Relaxed structures from a DFT study of a Si dangling bond (backed by one Ge, one O and one Si) near the interface of HfO2/SiO2 on Si0.75Ge0.25(001) strained to Si

They can include metastable forms and reference structures, such as a clean host or a free molecule. Learned potentials proposed many of the starting structures, and made any amorphous part.

A reaction's end (FGe22H5Hf33O131Si100), relaxed in r2SCAN:
292
Lattice="10.8885 0 0 0 10.8885 0 1.0626 -0.3853 38.1647" pbc="T T T"
O 2.845 2.766 0.088
O 8.314 8.136 0.133
Si 4.052 3.863 0.222
Si 9.48 9.271 0.198
Si 1.597 1.748 0.329
Si 2.003 7.059 0.292
Si 4.074 9.391 0.278
Si 7.208 6.98 0.4
Si 7.507 1.802 0.486
Si 9.147 3.572 0.485
Ge 2.831 0.057 1.541
Si 0.248 8.139 1.497
Si 8.521 0.052 1.634
Si 5.682 2.775 1.607
Si 3.075 5.508 1.637
Ge 5.592 8.181 1.628
Ge 8.307 5.39 1.732
Ge 0.07 2.755 1.765
Si 4.299 1.376 2.935
Ge 1.562 4.212 2.993
Si 9.812 6.791 2.958
Si 1.523 9.522 2.968
Ge 7.024 9.615 2.965
Si 6.92 4.092 3.133
Si 4.339 6.807 3.108
Si 9.77 1.294 3.174
Ge 8.406 8.161 4.343
Si 5.618 0.042 4.369
Ge 2.936 2.737 4.353
Si 8.35 2.714 4.425
Si 0.206 5.508 4.429
Si 2.915 8.201 4.367
Si 0.263 -0.045 4.467
Si 5.654 5.474 4.512
Si 1.593 1.369 5.799
Si 6.979 1.367 5.75
Si 4.261 4.106 5.781
Si 9.74 4.098 5.775
Si 7.046 6.833 5.82
Si 1.57 6.853 5.751
Si 4.29 9.55 5.764
Si 9.744 9.52 5.771
Ge 8.359 0.003 7.133
Ge 5.615 2.717 7.14
Si 2.971 0.044 7.161
Si 0.214 2.734 7.155
Ge 2.908 5.482 7.158
Si 8.415 5.475 7.165
Ge 11.072 8.146 7.165
Si 5.661 8.197 7.162
Si 9.74 1.372 8.52
Si 1.547 4.105 8.547
Ge 7.004 4.121 8.532
Si 4.319 6.82 8.54
Ge 1.574 9.566 8.534
Si 4.298 1.371 8.583
Si 9.727 6.8 8.596
Si 7.011 9.538 8.56
Si 5.693 0.03 9.934
Si 11.042 0.001 9.9
Ge 8.36 2.7 9.943
Si 2.955 2.793 9.899
Si 11.098 5.448 9.947
Si 5.637 5.468 9.935
Si 8.364 8.185 9.941
Ge 2.965 8.176 9.952
Si 1.56 1.388 11.123
Si 9.703 4.111 11.281
Si 1.563 6.807 11.323
Si 6.983 6.828 11.282
Si 9.7 9.549 11.345
Si 4.375 9.561 11.288
Si 7.004 1.347 11.396
Si 4.32 4.114 11.353
Ge 2.96 0.104 12.512
Ge 11.057 2.645 12.53
Si 2.984 5.532 12.694
Ge 8.325 5.468 12.688
Ge 5.681 8.185 12.749
Si 11.096 8.185 12.675
Si 8.341 -0.02 12.795
Si 5.668 2.734 12.771
Ge 1.582 4.047 13.857
Si 1.644 9.592 13.879
Si 4.29 1.329 14.082
Si 9.776 1.319 14.066
Si 9.725 6.86 14.061
Si 6.991 4.103 14.181
Si 4.231 6.907 14.188
Ge 7.039 9.522 14.343
Si 2.642 2.496 15.238
Si 10.926 5.209 15.152
Si 0.546 0.171 15.306
Si 8.736 2.974 15.329
Si 3.25 8.762 15.361
Si 5.053 10.406 15.396
Si 5.834 5.765 15.457
Si 8.252 7.837 15.631
O 1.568 1.373 15.745
O 9.854 4.122 15.781
O 7.046 6.771 15.908
F 0.93 5.93 16.274
O 3.059 3.308 16.579
O 8.225 2.196 16.672
O 11.187 10.24 16.71
H 5.297 -0.061 16.81
O 2.487 8.668 16.84
O 5.106 5.438 16.888
O 8.895 8.081 17.125
Si 1.275 9.364 17.693
O 6.506 3.57 17.99
Si 2.589 3.365 18.128
Si 7.893 2.738 18.163
O 10.02 5.916 18.177
O 1.078 3.971 18.264
Si 5.313 4.614 18.255
Si 9.786 7.505 18.371
O 11.215 8.256 18.39
O 2.69 1.882 18.732
O 9.252 3.487 18.651
H 5.639 8.564 18.705
O 3.842 4.184 18.793
Si 10.521 4.511 18.831
O 1.95 10.265 18.851
O 7.457 1.57 19.154
H 5.489 7.085 19.311
O 5.937 5.544 19.45
O 5.287 8.053 19.444
Si 2.069 0.756 19.698
O 8.982 7.758 19.783
O 0.578 1.3 20.063
O 6.674 10.179 20.166
O 10.732 4.755 20.402
Si 7.544 0.623 20.452
O 9.135 0.306 20.611
O 2.934 0.563 21.039
Si 6.378 5.149 20.996
Si 10.406 1.056 21.233
O 7.824 4.495 21.217
Si 9.15 7.997 21.386
Hf 5.934 8.803 21.378
O 5.26 4.118 21.583
O 6.341 6.623 21.678
O 7.092 1.293 21.838
O 3.268 5.761 21.829
O 10.319 8.95 21.777
Hf 9.711 4.474 22.008
O 10.049 2.433 22.086
O 9.274 6.578 22.224
O 4.152 8.236 22.186
O 7.785 8.56 22.17
O 2.825 3.135 22.322
O 1.543 7.694 22.313
Si 3.871 4.348 22.356
O 11.046 0.279 22.502
Si 2.997 7.167 22.573
O 5.312 10.338 22.71
Hf 3.155 1.007 22.96
O 11.289 4.826 23.314
Hf 0.671 9.224 23.297
Hf 7.547 6.644 23.501
O 2.55 9.954 23.476
Hf 6.543 0.848 23.69
O 4.883 1.982 23.758
O 1.592 1.799 23.911
O 3.827 4.582 24.012
O 6.459 4.995 23.976
Hf 10.43 1.527 24.133
O 8.849 4.858 24.105
O 8.408 1.973 24.188
O 3.312 7.162 24.243
O 5.865 7.588 24.25
Hf 1.833 3.812 24.339
Hf 4.441 9.176 24.262
O 11.447 7.81 24.827
Hf 10.416 6.019 24.908
O 10.62 10.581 24.896
O 8.717 7.441 24.952
O 6.231 10.121 25.021
O 3.724 0.331 25.218
Hf 7.497 3.592 25.172
Hf 5.025 5.897 25.158
O 10.987 3.067 25.422
O 1.361 5.462 25.648
O 6.564 1.649 25.705
Hf 4.528 2.19 25.891
O 2.704 3.004 26.07
O 5.582 3.995 26.094
Hf 2.147 7.301 26.173
O 3.7 8.762 26.177
O 6.694 6.245 26.495
O 3.75 6.003 26.684
O 8.592 9.748 26.687
O 9.764 5.972 26.777
Hf 6.807 -0.264 26.896
Hf 8.283 7.567 26.948
O 1.445 0.758 27.003
O 1.267 9.1 27.032
Hf 10.511 10.4 26.95
O 7.985 3.732 27.068
Hf 3.012 10.455 27.054
O 9.917 1.434 27.188
Hf 0.93 2.699 27.319
O 4.681 0.866 27.517
O 6.474 8.801 27.711
Hf 6.499 4.891 28.058
O 1.939 6.888 28.242
O 9.962 7.921 28.184
O 7.256 1.104 28.343
O 10.376 3.891 28.366
Hf 8.864 2.468 28.533
O 2.227 3.774 28.489
O 4.894 3.639 28.613
Hf 3.368 5.454 28.66
O 8.009 6.149 28.722
Hf 9.94 5.832 28.915
O 5.215 6.366 29.016
O 2.763 9.702 29.02
O 10.607 10.314 29.035
Hf 0.823 8.49 29.136
Hf 5.588 1.848 29.361
O 0.915 1.845 29.51
Hf 5.754 8.31 29.544
O 7.288 3.44 29.563
O 5.398 10.465 29.828
O 3.718 1.484 30.059
O 11.056 6.916 30.278
O 9.266 1.856 30.432
Hf 2.348 2.946 30.363
O 2.899 5.089 30.549
O 7.372 8.193 30.522
Hf 10.888 0.469 30.743
Hf 3.59 10.339 30.676
O 9.525 4.642 30.899
O 4.388 8.446 31.045
O 0.915 9.34 31.045
O 5.841 2.479 31.398
Hf 7.917 3.218 31.55
O 1.937 0.835 31.764
O 1.043 3.665 31.814
Si 10.564 4.481 32.115
Si 7.699 8.385 32.092
O 3.49 3.355 32.237
O 7.063 4.905 32.228
Hf 11.153 7.846 32.294
O 9.871 0.07 32.437
O 2.38 7.188 32.42
O 9.16 7.823 32.361
O 7.45 9.931 32.473
Hf 2.5 5.16 32.618
Si 4.823 2.577 32.672
O 7.797 1.685 32.793
O 11.221 5.791 32.784
O 6.488 7.568 32.905
O 3.202 9.815 32.86
Si 8.398 0.224 33.08
Si 2.74 0.453 33.15
O 4.253 1.095 33.052
O 4.713 5.92 33.098
Hf 4.043 7.928 33.111
O 9.744 3.563 33.216
Si 6.363 5.916 33.24
O 5.434 3.299 34.004
O 11.19 8.701 34.088
O 1.916 0.76 34.469
O 2.426 5.167 34.583
O 8.254 0.041 34.706
O 7.176 5.82 34.654
Si 9.967 3.414 34.874
O 3.407 7.584 34.974
O 11.495 2.866 35.214
O 8.777 2.486 35.42
O 9.627 4.893 35.419
O 9.251 7.45 35.398
O 3.478 2.526 35.487
Si 5.105 2.779 35.529
Si 10.751 8.118 35.517
Si 1.946 1.945 35.584
Si 8.479 6.041 35.609
Si 2.43 6.423 35.597
Si 7.795 1.217 35.711
O 6.182 1.545 35.67
O 11.812 6.955 35.887
O 5.442 3.776 36.781
O 10.809 9.196 36.766
O 1.851 1.258 37.05
O 2.842 5.851 37.069
O 7.866 5.969 37.114
O 8.116 0.753 37.218
H 5.791 9.579 37.238
H 10.714 3.628 37.336
O 4.021 7.908 37.97

A reaction's end (FGe22H5Hf33O131Si100), relaxed in r2SCAN:
292
Lattice="10.8885 0 0 0 10.8885 0 1.0626 -0.3853 38.1647" pbc="T T T"
O 2.84 2.752 0.08
O 8.309 8.121 0.13
Si 4.044 3.851 0.226
Si 9.471 9.259 0.205
Si 1.589 1.736 0.326
Si 1.993 7.046 0.294
Si 4.066 9.376 0.28
Si 7.2 6.968 0.403
Si 7.497 1.79 0.487
Si 9.137 3.557 0.485
Ge 2.821 0.042 1.539
Si 0.239 8.124 1.5
Si 8.507 0.037 1.635
Si 5.672 2.76 1.608
Si 3.063 5.493 1.638
Ge 5.582 8.165 1.629
Ge 8.296 5.374 1.732
Ge 0.06 2.736 1.762
Si 4.289 1.359 2.935
Ge 1.552 4.192 2.99
Si 9.803 6.772 2.958
Si 1.515 9.506 2.969
Ge 7.014 9.597 2.966
Si 6.91 4.074 3.134
Si 4.33 6.79 3.109
Si 9.76 1.276 3.174
Ge 8.396 8.141 4.343
Si 5.607 0.022 4.368
Ge 2.924 2.719 4.352
Si 8.339 2.694 4.425
Si 0.195 5.485 4.426
Si 2.905 8.181 4.368
Si 5.643 5.454 4.513
Si 0.251 10.824 4.468
Si 6.969 1.345 5.75
Si 1.559 6.827 5.747
Si 1.583 1.349 5.798
Si 4.249 4.085 5.781
Si 9.73 4.075 5.774
Si 7.036 6.812 5.82
Si 4.281 9.53 5.764
Si 9.733 9.496 5.771
Ge 8.346 -0.023 7.134
Ge 5.6 2.692 7.136
Si 2.961 0.023 7.159
Si 0.203 2.711 7.155
Si 8.404 5.45 7.162
Ge 2.897 5.461 7.16
Ge 11.059 8.114 7.159
Si 5.651 8.175 7.162
Si 9.732 1.342 8.517
Si 1.535 4.082 8.548
Ge 6.991 4.094 8.523
Si 4.308 6.802 8.54
Ge 1.566 9.532 8.517
Si 4.286 1.349 8.586
Si 9.714 6.771 8.597
Si 6.999 9.512 8.566
Si 5.678 0.004 9.94
Si 11.032 -0.046 9.884
Ge 8.343 2.668 9.931
Si 2.94 2.769 9.902
Si 5.628 5.444 9.925
Si 8.351 8.153 9.944
Si 11.086 5.422 9.952
Ge 2.957 8.162 9.951
Si 1.554 1.331 11.103
Si 4.314 4.099 11.347
Si 9.679 4.077 11.269
Si 1.549 6.799 11.318
Si 6.969 6.795 11.285
Si 4.356 9.546 11.305
Si 9.7 9.508 11.345
Si 6.997 1.317 11.397
Ge 2.939 0.083 12.543
Ge 11.01 2.559 12.482
Ge 8.316 5.438 12.687
Si 2.982 5.534 12.678
Si 11.091 8.158 12.698
Si 8.334 -0.067 12.788
Si 5.659 2.714 12.761
Ge 5.668 8.159 12.752
Ge 1.576 3.969 13.726
Si 1.637 9.577 13.931
Si 4.299 1.323 14.092
Si 9.757 1.263 14.074
Si 9.719 6.799 14.078
Si 6.973 4.076 14.173
Si 4.214 6.906 14.212
Ge 7.045 9.477 14.344
Si 10.923 5.066 15.059
Si 2.64 2.521 15.207
Si 8.7 2.914 15.318
Si 0.551 0.181 15.356
Si 3.28 8.802 15.415
Si 5.094 10.415 15.407
Si 5.818 5.736 15.458
O 1.563 1.415 15.715
Si 8.247 7.787 15.657
O 9.858 4.023 15.76
F 11.283 7.968 15.838
O 7.039 6.72 15.915
H 0.837 7.095 16.081
O 1.073 5.765 16.199
H 1.937 5.346 16.306
O 2.946 3.417 16.547
O 8.194 2.167 16.681
H 5.355 -0.036 16.808
O 11.243 10.379 16.831
O 5.069 5.395 16.875
O 2.575 8.752 16.932
O 8.851 8.07 17.163
Si 1.289 9.393 17.744
O 6.49 3.565 18.008
Si 2.577 3.352 18.133
Si 7.868 2.727 18.166
O 10.055 5.933 18.159
O 1.07 3.953 18.32
Si 5.312 4.638 18.276
Si 9.785 7.52 18.384
O 11.205 8.296 18.448
O 2.692 1.845 18.667
O 9.226 3.496 18.652
O 3.836 4.161 18.793
Si 10.5 4.517 18.832
O 1.96 10.233 18.96
O 7.439 1.541 19.151
O 5.933 5.562 19.452
Si 2.089 0.767 19.706
O 8.993 7.735 19.816
O 0.605 1.339 20.077
O 6.688 10.09 20.149
Si 7.553 0.565 20.423
O 10.697 4.778 20.403
O 9.156 0.293 20.575
O 2.977 0.638 21.044
Si 6.374 5.198 20.972
Si 10.409 1.064 21.217
O 7.817 4.541 21.249
Si 9.187 8 21.405
Hf 5.996 8.821 21.471
O 5.27 4.168 21.605
O 6.371 6.675 21.666
O 7.106 1.212 21.826
O 3.246 5.777 21.825
O 10.344 8.975 21.77
Hf 9.699 4.478 22.01
O 10.029 2.435 22.072
O 4.145 8.249 22.051
O 7.843 8.58 22.23
O 2.835 3.166 22.344
O 9.315 6.594 22.264
O 1.543 7.719 22.307
Si 3.877 4.385 22.362
O 11.055 0.3 22.496
Si 3.006 7.204 22.532
O 5.394 10.292 22.74
Hf 3.148 1.057 22.965
O 11.282 4.83 23.317
Hf 0.689 9.252 23.289
O 2.583 9.975 23.448
Hf 7.567 6.651 23.502
Hf 6.577 0.86 23.707
O 4.903 1.975 23.752
O 1.584 1.828 23.908
O 3.829 4.622 24.018
O 6.458 5.02 23.983
Hf 10.43 1.553 24.122
O 8.848 4.876 24.121
O 8.403 1.998 24.178
O 3.334 7.224 24.208
O 5.869 7.627 24.21
Hf 1.836 3.843 24.343
Hf 4.431 9.207 24.285
O 11.454 7.841 24.822
Hf 10.418 6.048 24.897
O 10.625 10.611 24.893
O 8.717 7.463 24.957
O 6.215 10.156 25.056
O 3.712 0.35 25.222
Hf 7.494 3.618 25.179
Hf 5.031 5.936 25.151
O 10.989 3.084 25.425
O 1.368 5.493 25.636
O 6.575 1.678 25.717
Hf 4.536 2.208 25.894
O 2.711 3.021 26.065
O 5.579 4.021 26.094
Hf 2.147 7.328 26.171
O 3.708 8.783 26.19
O 6.691 6.275 26.489
O 3.749 6.033 26.671
O 8.595 9.774 26.689
O 9.779 6.001 26.773
Hf 6.81 -0.243 26.923
Hf 10.513 10.426 26.949
O 1.447 0.78 27.007
Hf 8.287 7.59 26.951
O 1.27 9.124 27.031
O 7.987 3.761 27.071
Hf 3.012 10.48 27.068
O 9.916 1.457 27.194
Hf 0.929 2.719 27.319
O 4.685 0.889 27.518
O 6.485 8.816 27.719
Hf 6.499 4.916 28.055
O 1.936 6.909 28.234
O 9.961 7.946 28.188
O 7.26 1.132 28.357
O 10.38 3.915 28.364
Hf 8.868 2.497 28.54
O 2.23 3.794 28.48
O 4.895 3.662 28.61
Hf 3.365 5.475 28.653
O 8.011 6.172 28.713
Hf 9.943 5.855 28.914
O 5.212 6.385 29.009
O 2.76 9.723 29.028
O 10.611 10.336 29.032
Hf 0.822 8.512 29.139
Hf 5.59 1.879 29.366
O 0.915 1.867 29.506
Hf 5.754 8.324 29.549
O 7.288 3.467 29.566
O 5.402 10.48 29.821
O 3.72 1.504 30.056
O 11.059 6.933 30.276
O 9.269 1.88 30.434
Hf 2.348 2.967 30.358
O 2.898 5.11 30.54
O 7.37 8.195 30.527
Hf 10.89 0.488 30.744
Hf 3.599 10.359 30.68
O 9.524 4.664 30.896
O 4.39 8.464 31.048
O 0.904 9.358 31.047
O 5.84 2.5 31.398
Hf 7.918 3.238 31.555
O 1.936 0.851 31.758
O 1.043 3.684 31.808
Si 10.563 4.498 32.113
Si 7.697 8.397 32.096
O 3.489 3.374 32.229
O 7.059 4.924 32.226
Hf 11.15 7.863 32.3
O 9.868 0.087 32.432
O 2.378 7.207 32.418
O 9.157 7.836 32.364
O 7.448 9.946 32.462
Hf 2.499 5.178 32.614
Si 4.819 2.594 32.672
O 7.793 1.698 32.787
O 11.22 5.807 32.782
O 6.485 7.585 32.913
O 3.199 9.83 32.858
O 4.25 1.109 33.039
Si 8.394 0.238 33.075
Si 2.736 0.468 33.146
O 4.709 5.936 33.093
Hf 4.039 7.944 33.119
O 9.741 3.576 33.209
Si 6.358 5.931 33.242
O 5.428 3.312 34.005
O 11.183 8.712 34.093
O 1.909 0.771 34.462
O 2.425 5.174 34.576
O 8.249 0.048 34.697
O 7.168 5.828 34.655
Si 9.962 3.42 34.871
O 3.4 7.589 34.975
O 11.491 2.874 35.208
O 8.772 2.49 35.412
O 9.622 4.899 35.413
O 9.243 7.455 35.396
O 3.472 2.531 35.48
Si 5.1 2.784 35.53
Si 10.743 8.122 35.521
Si 1.94 1.952 35.583
Si 8.473 6.045 35.611
Si 2.424 6.425 35.598
Si 7.789 1.222 35.708
O 6.177 1.549 35.66
O 11.805 6.956 35.879
O 5.435 3.774 36.785
O 10.804 9.193 36.773
O 1.845 1.257 37.043
O 2.831 5.844 37.065
O 7.859 5.963 37.112
O 8.111 0.752 37.21
H 5.783 9.563 37.239
H 10.698 3.61 37.333
O 4.013 7.893 37.969

A reaction's end (FGe22H5Hf33O131Si100), relaxed in r2SCAN:
292
Lattice="10.8885 0 0 0 10.8885 0 1.0626 -0.3853 38.1647" pbc="T T T"
O 2.846 2.766 0.088
O 8.314 8.136 0.134
Si 4.052 3.863 0.222
Si 9.48 9.271 0.198
Si 1.597 1.748 0.329
Si 2.003 7.058 0.292
Si 4.075 9.39 0.279
Si 7.208 6.98 0.4
Si 7.507 1.802 0.486
Si 9.147 3.572 0.485
Ge 2.831 0.057 1.541
Si 0.248 8.139 1.497
Si 8.521 0.052 1.634
Si 5.682 2.775 1.607
Si 3.076 5.508 1.637
Ge 5.592 8.181 1.628
Ge 8.307 5.39 1.732
Ge 0.07 2.755 1.765
Si 4.299 1.376 2.935
Ge 1.562 4.212 2.993
Si 9.813 6.791 2.958
Si 1.524 9.522 2.968
Ge 7.024 9.615 2.965
Si 6.92 4.092 3.133
Si 4.34 6.807 3.108
Si 9.77 1.294 3.174
Ge 8.406 8.161 4.343
Si 5.618 0.042 4.369
Ge 2.936 2.737 4.353
Si 8.35 2.714 4.425
Si 0.206 5.508 4.429
Si 2.916 8.2 4.367
Si 0.263 -0.045 4.467
Si 5.655 5.474 4.512
Si 1.593 1.369 5.799
Si 6.98 1.367 5.75
Si 4.261 4.105 5.781
Si 9.74 4.097 5.775
Si 7.046 6.833 5.82
Si 1.57 6.853 5.751
Si 4.29 9.549 5.764
Si 9.745 9.519 5.771
Ge 8.359 0.003 7.133
Ge 5.615 2.717 7.14
Si 2.971 0.043 7.161
Si 0.214 2.734 7.155
Ge 2.909 5.482 7.158
Si 8.415 5.474 7.165
Ge 11.072 8.146 7.165
Si 5.661 8.196 7.162
Si 9.74 1.372 8.52
Si 1.548 4.104 8.547
Ge 7.004 4.12 8.532
Si 4.319 6.82 8.54
Ge 1.574 9.565 8.534
Si 4.298 1.371 8.583
Si 9.727 6.8 8.596
Si 7.011 9.537 8.56
Si 5.693 0.029 9.934
Si 11.042 0 9.9
Ge 8.36 2.7 9.943
Si 2.955 2.793 9.899
Si 11.098 5.447 9.947
Si 5.637 5.467 9.935
Si 8.364 8.184 9.941
Ge 2.965 8.176 9.952
Si 1.56 1.388 11.123
Si 9.703 4.11 11.28
Si 1.563 6.806 11.323
Si 6.983 6.828 11.282
Si 9.7 9.549 11.345
Si 4.375 9.561 11.288
Si 7.004 1.347 11.396
Si 4.32 4.114 11.353
Ge 2.96 0.103 12.512
Ge 11.057 2.645 12.53
Si 2.984 5.532 12.694
Ge 8.325 5.468 12.688
Ge 5.681 8.184 12.749
Si 11.096 8.184 12.675
Si 8.341 -0.02 12.795
Si 5.668 2.734 12.771
Ge 1.582 4.047 13.857
Si 1.644 9.592 13.879
Si 4.29 1.329 14.082
Si 9.775 1.319 14.066
Si 9.725 6.86 14.061
Si 6.991 4.103 14.181
Si 4.231 6.906 14.188
Ge 7.039 9.522 14.343
Si 2.642 2.496 15.238
Si 10.926 5.209 15.152
Si 0.546 0.17 15.306
Si 8.736 2.974 15.328
Si 3.25 8.762 15.361
Si 5.053 10.406 15.397
Si 5.834 5.764 15.457
Si 8.252 7.837 15.631
O 1.568 1.372 15.745
O 9.854 4.121 15.781
O 7.046 6.771 15.908
F 0.93 5.929 16.274
O 3.059 3.308 16.579
O 8.224 2.195 16.672
O 11.187 10.24 16.709
H 5.296 -0.061 16.81
O 2.487 8.668 16.839
O 5.107 5.437 16.888
O 8.894 8.081 17.126
Si 1.274 9.364 17.693
O 6.504 3.568 17.991
Si 2.588 3.365 18.128
Si 7.892 2.738 18.163
O 10.02 5.917 18.177
O 1.077 3.971 18.263
Si 5.312 4.614 18.255
Si 9.786 7.505 18.371
O 11.215 8.256 18.39
O 2.69 1.882 18.732
O 9.25 3.488 18.651
H 5.639 8.563 18.705
O 3.841 4.185 18.793
Si 10.52 4.511 18.831
O 1.95 10.266 18.851
O 7.458 1.568 19.153
H 5.49 7.085 19.311
O 5.937 5.543 19.45
O 5.287 8.053 19.444
Si 2.069 0.756 19.698
O 8.982 7.759 19.783
O 0.577 1.3 20.063
O 6.674 10.178 20.166
O 10.731 4.755 20.402
Si 7.543 0.622 20.452
O 9.135 0.305 20.612
O 2.934 0.563 21.039
Si 6.378 5.149 20.996
Si 10.406 1.056 21.234
O 7.824 4.494 21.217
Si 9.149 7.997 21.387
Hf 5.934 8.803 21.378
O 5.259 4.117 21.583
O 6.34 6.623 21.678
O 7.091 1.294 21.838
O 3.268 5.761 21.829
O 10.318 8.95 21.777
Hf 9.71 4.474 22.008
O 10.049 2.433 22.086
O 9.274 6.578 22.224
O 4.151 8.236 22.186
O 7.785 8.559 22.17
O 2.825 3.135 22.322
O 1.543 7.694 22.313
Si 3.871 4.348 22.356
O 11.047 0.279 22.502
Si 2.996 7.167 22.573
O 5.312 10.338 22.71
Hf 3.155 1.007 22.96
O 11.289 4.826 23.314
Hf 0.671 9.224 23.297
Hf 7.547 6.644 23.5
O 2.55 9.954 23.476
Hf 6.543 0.849 23.689
O 4.883 1.982 23.758
O 1.591 1.8 23.912
O 3.826 4.582 24.012
O 6.459 4.995 23.976
Hf 10.43 1.527 24.133
O 8.849 4.858 24.105
O 8.408 1.973 24.187
O 3.312 7.162 24.243
O 5.865 7.588 24.249
Hf 1.833 3.812 24.34
Hf 4.441 9.176 24.262
O 11.447 7.81 24.827
Hf 10.416 6.019 24.908
O 10.62 10.581 24.896
O 8.716 7.441 24.952
O 6.231 10.121 25.021
O 3.724 0.331 25.218
Hf 7.497 3.592 25.172
Hf 5.024 5.898 25.158
O 10.986 3.067 25.422
O 1.361 5.462 25.648
O 6.563 1.65 25.705
Hf 4.528 2.19 25.891
O 2.703 3.005 26.071
O 5.581 3.995 26.094
Hf 2.147 7.301 26.173
O 3.7 8.762 26.177
O 6.694 6.245 26.495
O 3.75 6.003 26.684
O 8.592 9.749 26.687
O 9.764 5.973 26.777
Hf 6.807 -0.263 26.896
Hf 8.283 7.567 26.948
O 1.445 0.759 27.003
O 1.267 9.1 27.032
Hf 10.511 10.4 26.95
O 7.985 3.732 27.068
Hf 3.012 10.455 27.054
O 9.916 1.434 27.188
Hf 0.93 2.699 27.32
O 4.681 0.867 27.517
O 6.473 8.801 27.711
Hf 6.499 4.891 28.058
O 1.939 6.888 28.242
O 9.961 7.922 28.184
O 7.256 1.104 28.343
O 10.376 3.891 28.366
Hf 8.864 2.469 28.533
O 2.227 3.775 28.489
O 4.894 3.64 28.613
Hf 3.368 5.455 28.66
O 8.009 6.149 28.722
Hf 9.94 5.832 28.915
O 5.215 6.366 29.016
O 2.762 9.702 29.02
O 10.607 10.314 29.035
Hf 0.823 8.491 29.136
Hf 5.588 1.848 29.361
O 0.915 1.845 29.51
Hf 5.754 8.311 29.544
O 7.288 3.44 29.563
O 5.398 10.465 29.828
O 3.718 1.485 30.059
O 11.056 6.917 30.278
O 9.265 1.856 30.432
Hf 2.348 2.947 30.363
O 2.898 5.09 30.549
O 7.372 8.194 30.522
Hf 10.888 0.469 30.743
Hf 3.59 10.34 30.676
O 9.525 4.643 30.899
O 4.388 8.446 31.045
O 0.915 9.341 31.045
O 5.841 2.479 31.398
Hf 7.917 3.218 31.55
O 1.937 0.836 31.764
O 1.043 3.666 31.814
Si 10.564 4.482 32.116
Si 7.7 8.386 32.092
O 3.49 3.355 32.237
O 7.063 4.905 32.228
Hf 11.153 7.846 32.294
O 9.871 0.07 32.437
O 2.38 7.189 32.42
O 9.16 7.824 32.361
O 7.45 9.932 32.473
Hf 2.5 5.16 32.618
Si 4.823 2.577 32.672
O 7.797 1.685 32.793
O 11.22 5.791 32.784
O 6.488 7.569 32.905
O 3.201 9.815 32.86
Si 8.398 0.224 33.08
Si 2.74 0.454 33.15
O 4.253 1.095 33.052
O 4.713 5.92 33.098
Hf 4.043 7.929 33.111
O 9.744 3.564 33.216
Si 6.363 5.917 33.24
O 5.434 3.299 34.004
O 11.19 8.701 34.088
O 1.916 0.761 34.469
O 2.426 5.168 34.583
O 8.254 0.042 34.705
O 7.176 5.82 34.654
Si 9.967 3.414 34.874
O 3.407 7.584 34.974
O 11.495 2.866 35.214
O 8.777 2.486 35.421
O 9.628 4.894 35.419
O 9.251 7.451 35.398
O 3.478 2.526 35.487
Si 5.105 2.779 35.529
Si 10.751 8.118 35.517
Si 1.946 1.946 35.584
Si 8.48 6.042 35.609
Si 2.43 6.423 35.597
Si 7.795 1.218 35.711
O 6.182 1.545 35.67
O 11.812 6.956 35.887
O 5.442 3.776 36.781
O 10.81 9.197 36.767
O 1.851 1.258 37.05
O 2.842 5.851 37.069
O 7.866 5.969 37.114
O 8.117 0.753 37.218
H 5.791 9.579 37.238
H 10.714 3.628 37.336
O 4.022 7.908 37.97
